Relaxed point defects in BAlSi38C38N2 (Pm)

Each is one defect in a periodic cell, named by the atoms that it adds and removes. Nearby atoms may have rearranged, and its site needn't be the most stable one. Unless it was free, the lattice is the bulk crystal's, which may come from another functional.

Sc in place of one Si atom (Al2B2C76N4ScSi75, charge -1), loosely relaxed in r2SCAN:
160
Lattice="10.6201 -6.1439 -0.0003 10.6201 6.1439 -0.0003 -1.7787 0 12.5359" pbc="T T T"
B 10.595 -0.002 0.02
Si 15.927 0.001 -0.001
C 0.013 0.016 1.709
C 10.637 0.001 1.717
C 7.966 -4.606 1.875
C 5.305 -3.068 1.874
C 10.645 -3.071 1.919
C 2.639 -1.533 1.859
C 7.972 -1.534 1.878
C 13.262 -1.532 1.864
C 5.314 0.003 1.884
C 15.927 0.001 1.879
C 7.97 1.537 1.873
C 13.258 1.539 1.863
C 5.315 3.073 1.881
C 10.638 3.078 1.916
C 7.971 4.609 1.877
C 2.662 1.541 2.051
Si 9.757 -4.613 2.462
Si 7.087 -3.07 2.497
Si 12.389 -3.076 2.537
Si 4.416 -1.527 2.495
Si 9.76 -1.527 2.46
Si 15.039 -1.539 2.497
Si 1.748 0.012 2.488
Si 7.089 0.001 2.502
Si 12.365 0 2.467
Si 17.707 0 2.5
Si 4.422 1.538 2.528
Si 9.756 1.53 2.453
Si 15.037 1.537 2.493
Si 7.09 3.074 2.5
Si 12.379 3.078 2.506
Si 9.759 4.629 2.453
C 9.737 -4.617 4.378
C 7.078 -3.071 4.393
C 12.387 -3.056 4.428
C 4.417 -1.533 4.389
C 9.738 -1.524 4.375
C 15.038 -1.537 4.391
C 1.748 -0.014 4.398
C 7.082 0 4.396
C 12.378 0.004 4.372
C 17.697 0 4.395
C 4.438 1.536 4.422
C 9.738 1.525 4.367
C 15.037 1.537 4.385
C 7.084 3.071 4.393
C 12.397 3.071 4.396
C 9.737 4.622 4.372
Si 7.969 -4.607 5.009
Si 5.305 -3.069 5.009
Si 10.615 -3.069 5.007
Si 2.645 -1.536 5.014
Si 7.971 -1.533 5.007
Si 13.266 -1.528 5.017
Si -0.007 0.001 5.017
Si 5.312 0.001 5.016
Si 10.615 0.002 5.003
Si 15.925 0 5.007
Si 2.646 1.535 5.008
Si 7.973 1.535 5.007
Si 13.267 1.535 5.008
Si 5.314 3.072 5.019
Si 10.616 3.073 4.986
Si 7.971 4.607 5.004
C 7.964 -4.606 6.907
C 5.305 -3.071 6.898
C 10.608 -3.074 6.908
C 2.649 -1.536 6.9
C 7.966 -1.535 6.903
C 13.267 -1.53 6.903
C -0.009 0.001 6.907
C 5.31 -0.003 6.893
C 10.615 0.002 6.89
C 15.925 -0.001 6.891
C 2.64 1.534 6.909
C 7.968 1.536 6.906
C 13.266 1.534 6.898
C 5.31 3.073 6.9
C 10.61 3.07 6.885
C 7.965 4.598 6.899
Si 11.489 -4.609 7.549
Si 8.847 -3.067 7.542
Si 14.157 -3.073 7.518
Si 6.191 -1.532 7.524
Si 11.493 -1.532 7.518
Si 16.811 -1.535 7.522
Si 3.539 0.001 7.515
Si 8.852 0 7.524
Si 14.155 0 7.521
Si 19.462 -0.009 7.516
Si 6.192 1.531 7.525
Si 11.493 1.536 7.516
Si 16.809 1.533 7.522
Si 8.854 3.069 7.541
Si 14.153 3.072 7.522
Si 11.493 4.604 7.513
C 14.158 -3.075 9.391
C 6.192 -1.524 9.4
C 11.481 -1.525 9.402
C 16.809 -1.532 9.398
C 3.542 0.001 9.383
C 8.853 -0.001 9.417
C 14.151 -0.002 9.401
C 19.451 -0.024 9.39
C 6.195 1.525 9.403
C 11.485 1.531 9.41
C 16.809 1.526 9.401
C 14.148 3.073 9.408
C 11.483 4.598 9.394
C 11.471 -4.613 9.475
C 8.841 -3.063 9.454
C 8.855 3.067 9.469
Si 7.041 -3.068 10.046
Si 12.396 -3.039 10.036
Si 4.424 -1.529 10.036
Si 15.042 -1.537 10.036
Si 1.787 -0.036 10.029
Si 12.385 0.002 10.029
Si 4.421 1.531 10.032
Si 15.038 1.532 10.033
Si 7.05 3.071 10.047
Si 12.372 3.069 10.028
Si 9.654 -4.648 10.051
Si 9.73 -1.511 10.061
Si 7.094 -0.001 10.064
Si 17.699 -0.009 10.061
Si 9.73 1.506 10.065
Si 9.733 4.633 10.058
N 9.44 -4.752 11.81
C 1.861 -0.183 11.847
C 6.98 -3.065 11.884
C 12.444 -2.89 11.855
C 4.446 -1.532 11.918
C 15.063 -1.51 11.918
N 9.746 -1.417 11.898
C 12.363 0.03 11.912
C 17.798 -0.016 11.949
N 9.741 1.412 11.901
C 4.424 1.523 11.915
C 15.031 1.524 11.913
C 12.318 3.041 11.91
C 7.015 3.073 11.888
N 9.757 4.716 11.88
C 7.23 -0.002 11.953
B 8.749 -6.077 12.525
Si 6.208 -4.619 12.528
Sc 11.396 -4.641 12.466
Si 3.529 -3.071 12.53
Al 8.796 -3.065 12.503
Si 14.16 -3.048 12.529
Si 6.222 -1.526 12.533
Si 11.489 -1.487 12.525
Si 3.544 -0.018 12.534
Si 6.226 1.526 12.528
Si 11.463 1.509 12.532
Al 8.85 3.084 12.504
Si 6.219 4.618 12.532
Si 11.483 4.607 12.517

Sc in place of one Si atom (Al2B2C76N4ScSi75, charge +1), loosely relaxed in r2SCAN:
160
Lattice="10.6201 -6.1439 -0.0003 10.6201 6.1439 -0.0003 -1.7787 0 12.5359" pbc="T T T"
Si 7.942 -4.59 0.024
Si 5.307 -3.057 -0.001
Si 7.978 -1.494 0.006
Si 18.562 -1.528 0.016
Si 5.353 0.009 0
Si 15.917 0.014 0.004
B 10.591 0.106 0.027
Si 13.245 1.531 0.001
Al 10.45 -2.618 0.106
B 20.885 0.098 0.197
C 10.633 0.028 1.719
C 2.626 -1.508 1.837
C -0.071 0.018 1.772
C 7.939 -4.586 1.892
C 5.292 -3.052 1.874
C 10.652 -3.07 1.937
C 7.971 -1.521 1.884
C 13.259 -1.517 1.865
C 5.317 0.013 1.883
C 15.913 0.014 1.881
C 7.967 1.549 1.874
C 13.251 1.558 1.86
C 5.294 3.077 1.881
C 10.631 3.112 1.91
C 7.938 4.612 1.888
C 2.647 1.547 2.041
Si 9.709 -4.591 2.496
Si 7.066 -3.049 2.511
Si 4.413 -1.51 2.496
Si 9.743 -1.483 2.501
Si 15.035 -1.529 2.505
Si 1.729 0.023 2.485
Si 7.084 0.016 2.514
Si 12.368 0.017 2.474
Si 17.682 0.008 2.514
Si 4.413 1.541 2.529
Si 9.747 1.553 2.461
Si 15.029 1.55 2.5
Si 7.064 3.071 2.505
Si 12.376 3.096 2.501
Si 9.706 4.619 2.494
Si 12.406 -3.061 2.551
C 9.727 -4.606 4.388
C 7.072 -3.063 4.398
C 12.385 -3.052 4.43
C 4.414 -1.527 4.384
C 9.74 -1.521 4.39
C 15.034 -1.534 4.395
C 1.736 -0.012 4.385
C 7.085 -0.003 4.405
C 12.378 0.009 4.372
C 17.69 0.002 4.402
C 4.432 1.535 4.42
C 9.737 1.531 4.365
C 15.034 1.542 4.389
C 7.07 3.063 4.39
C 12.392 3.079 4.387
C 9.719 4.618 4.384
Si 7.955 -4.601 5.011
Si 5.299 -3.065 5.013
Si 10.618 -3.068 5.017
Si 2.645 -1.532 5.002
Si 7.969 -1.538 5.022
Si 13.266 -1.523 5.022
Si -0.014 -0.001 5.011
Si 5.312 0.002 5.016
Si 10.62 0.013 5.009
Si 15.918 0.003 5.014
Si 2.643 1.533 5.003
Si 7.97 1.535 5.008
Si 13.265 1.542 5.007
Si 5.305 3.07 5.023
Si 10.613 3.075 4.987
Si 7.951 4.595 5.001
C 7.959 -4.615 6.905
C 5.309 -3.073 6.902
C 10.615 -3.084 6.917
C 7.98 -1.558 6.929
C 2.662 -1.536 6.88
C 13.269 -1.532 6.905
C -0.011 -0.005 6.894
C 5.319 -0.011 6.892
C 10.618 -0.002 6.891
C 15.922 -0.001 6.898
C 2.643 1.524 6.903
C 7.971 1.523 6.904
C 13.267 1.536 6.897
C 5.305 3.066 6.905
C 10.616 3.067 6.879
C 7.951 4.578 6.882
Si 11.499 -4.623 7.53
Si 14.153 -3.079 7.516
Si 6.199 -1.54 7.529
Si 11.498 -1.535 7.517
Si 16.802 -1.541 7.519
Si 3.551 -0.005 7.507
Si 8.859 -0.01 7.524
Si 14.153 0.001 7.522
Si 19.445 -0.032 7.461
Si 6.195 1.526 7.521
Si 11.497 1.533 7.511
Si 16.806 1.529 7.525
Si 8.854 3.054 7.515
Si 14.158 3.072 7.516
Si 11.515 4.601 7.48
Si 8.863 -3.103 7.55
C 19.423 -0.088 9.318
C 14.154 -3.083 9.391
C 6.215 -1.54 9.408
C 11.487 -1.531 9.399
C 16.8 -1.535 9.404
C 3.571 -0.007 9.375
C 8.862 -0.024 9.419
C 14.152 -0.002 9.403
C 6.208 1.523 9.401
C 11.491 1.527 9.409
C 16.813 1.518 9.413
C 14.16 3.071 9.404
C 11.52 4.595 9.351
C 11.494 -4.645 9.472
C 8.872 -3.137 9.546
C 8.861 3.041 9.456
Si 9.766 4.595 9.913
Si 9.707 -4.811 9.973
Si 12.395 -3.044 10.036
Si 4.441 -1.536 10.029
Si 15.03 -1.541 10.037
Si 1.83 -0.044 10.016
Si 12.39 0.001 10.029
Si 4.433 1.533 10.025
Si 15.036 1.531 10.033
Si 7.049 3.075 10.039
Si 12.386 3.063 10.007
Si 7.052 -3.089 10.055
Si 9.754 -1.524 10.061
Si 7.103 -0.002 10.059
Si 17.687 -0.021 10.058
Si 9.738 1.492 10.052
N 9.903 4.876 11.716
C 1.905 -0.123 11.844
N -0.929 0.313 11.837
C 7.002 -3.071 11.898
C 12.419 -2.895 11.85
C 4.452 -1.526 11.914
C 15.032 -1.508 11.92
N 9.782 -1.34 11.888
C 12.361 0.052 11.913
C 4.439 1.541 11.909
N 9.728 1.451 11.906
C 15.019 1.544 11.917
C 7.011 3.107 11.882
C 12.317 3.06 11.894
C 7.234 0.02 11.955
C 17.723 0.014 11.981
Sc 11.343 -4.639 12.479
Si 14.141 -3.052 12.531
Si 0.961 -1.494 12.504
Si 11.517 -1.47 12.529
Si 6.221 1.551 12.532
Al 8.818 3.097 12.513

Sc in place of one Si atom (Al2B2C76N4ScSi75, atomic moments summing to 0.5 μB), loosely relaxed in r2SCAN:
160
Lattice="10.6201 -6.1439 -0.0003 10.6201 6.1439 -0.0003 -1.7787 0 12.5359" pbc="T T T"
Si 7.947 -4.584 0.02
Si 8.013 -1.505 0
Si 18.569 -1.531 0.018
B 10.605 0.041 0.013
Si 15.918 0.012 0.003
B 20.88 0.079 0.225
C 10.635 0.02 1.716
C 2.627 -1.519 1.838
C -0.084 0.008 1.799
C 7.939 -4.585 1.892
C 5.296 -3.054 1.873
C 10.643 -3.074 1.921
C 7.972 -1.524 1.879
C 13.252 -1.523 1.864
C 5.315 0.011 1.88
C 15.913 0.012 1.882
C 7.965 1.548 1.873
C 13.251 1.555 1.858
C 5.292 3.074 1.881
C 10.626 3.103 1.918
C 7.937 4.609 1.892
C 2.639 1.538 2.022
Si 9.709 -4.586 2.502
Si 12.393 -3.072 2.538
Si 7.069 -3.048 2.509
Si 4.411 -1.514 2.493
Si 9.754 -1.504 2.468
Si 15.029 -1.532 2.5
Si 1.722 0.015 2.476
Si 7.085 0.012 2.505
Si 12.363 0.014 2.468
Si 17.684 0.01 2.513
Si 4.403 1.537 2.517
Si 9.75 1.542 2.456
Si 15.028 1.55 2.496
Si 7.061 3.07 2.506
Si 12.372 3.091 2.503
Si 9.703 4.61 2.505
C 9.724 -4.601 4.396
C 7.071 -3.059 4.399
C 12.383 -3.053 4.427
C 4.413 -1.526 4.382
C 9.738 -1.52 4.378
C 15.031 -1.532 4.393
C 1.734 -0.011 4.384
C 7.08 0.002 4.397
C 12.376 0.01 4.371
C 17.689 0.007 4.403
C 4.424 1.538 4.414
C 9.733 1.53 4.365
C 15.033 1.545 4.387
C 7.069 3.069 4.394
C 12.391 3.079 4.39
C 9.717 4.616 4.395
Si 7.955 -4.597 5.017
Si 5.299 -3.061 5.011
Si 10.614 -3.062 5.017
Si 2.644 -1.529 5.002
Si 7.969 -1.53 5.015
Si 13.262 -1.523 5.019
Si -0.018 0.003 5.014
Si 5.308 0.006 5.011
Si 10.616 0.01 5.003
Si 15.916 0.005 5.011
Si 2.637 1.535 5.005
Si 7.966 1.537 5.005
Si 13.263 1.543 5.005
Si 5.301 3.073 5.02
Si 10.612 3.072 4.99
Si 7.951 4.604 5.011
C 7.957 -4.602 6.91
C 5.308 -3.068 6.899
C 10.61 -3.073 6.918
C 2.658 -1.532 6.881
C 7.974 -1.541 6.916
C 13.265 -1.527 6.905
C -0.014 0.001 6.901
C 5.314 -0.001 6.888
C 10.616 0.005 6.889
C 15.919 0.004 6.895
C 2.637 1.533 6.908
C 7.966 1.534 6.899
C 13.267 1.54 6.896
C 5.304 3.075 6.903
C 10.613 3.07 6.881
C 7.951 4.593 6.897
Si 11.487 -4.613 7.544
Si 14.152 -3.071 7.518
Si 6.195 -1.529 7.524
Si 11.493 -1.527 7.52
Si 16.802 -1.531 7.526
Si 3.546 0.002 7.507
Si 8.854 0.002 7.52
Si 14.151 0.005 7.523
Si 19.448 -0.011 7.491
Si 6.192 1.535 7.521
Si 11.497 1.539 7.512
Si 16.805 1.534 7.527
Si 8.85 3.063 7.52
Si 14.158 3.078 7.515
Si 11.51 4.606 7.485
Si 8.854 -3.08 7.553
C 14.156 -3.072 9.392
C 6.207 -1.525 9.401
C 11.483 -1.521 9.404
C 16.804 -1.526 9.409
C 19.435 -0.052 9.364
C 3.562 0.002 9.375
C 8.857 0.002 9.412
C 14.152 0.004 9.404
C 6.202 1.534 9.401
C 11.491 1.537 9.407
C 16.812 1.524 9.411
C 8.858 3.056 9.443
C 14.163 3.077 9.4
C 11.519 4.599 9.355
C 11.493 -4.624 9.48
C 8.852 -3.087 9.496
Si 9.769 4.602 9.938
Si 9.695 -4.724 10.047
Si 7.047 -3.073 10.046
Si 12.395 -3.034 10.041
Si 4.439 -1.527 10.03
Si 15.033 -1.534 10.04
Si 1.817 -0.038 10.022
Si 12.388 0.009 10.03
Si 4.427 1.539 10.028
Si 15.04 1.537 10.034
Si 7.054 3.081 10.042
Si 12.393 3.069 10.013
Si 9.739 -1.499 10.058
Si 7.099 0.008 10.059
Si 17.696 -0.009 10.07
Si 9.738 1.51 10.054
C 1.908 -0.148 11.843
N 9.913 4.697 11.751
C 7.01 -3.071 11.889
C 12.421 -2.885 11.853
C 4.468 -1.528 11.914
C 15.036 -1.509 11.921
N 9.752 -1.32 11.896
C 12.363 0.049 11.912
N -0.896 0.187 11.906
C 4.438 1.543 11.911
N 9.746 1.457 11.896
C 15.026 1.539 11.916
C 12.353 3.046 11.898
C 7.02 3.106 11.887
C 7.237 0.021 11.951
C 17.722 0.02 11.988
Sc 11.319 -4.657 12.436
Si 3.542 -3.061 12.53
Si 14.135 -3.052 12.531
Al 8.801 -2.859 12.525
Si 0.964 -1.527 12.504
Si 11.501 -1.468 12.527
Si 3.578 0.002 12.533
Si 6.229 1.547 12.529
Si 11.472 1.531 12.53
Al 8.845 3.099 12.51
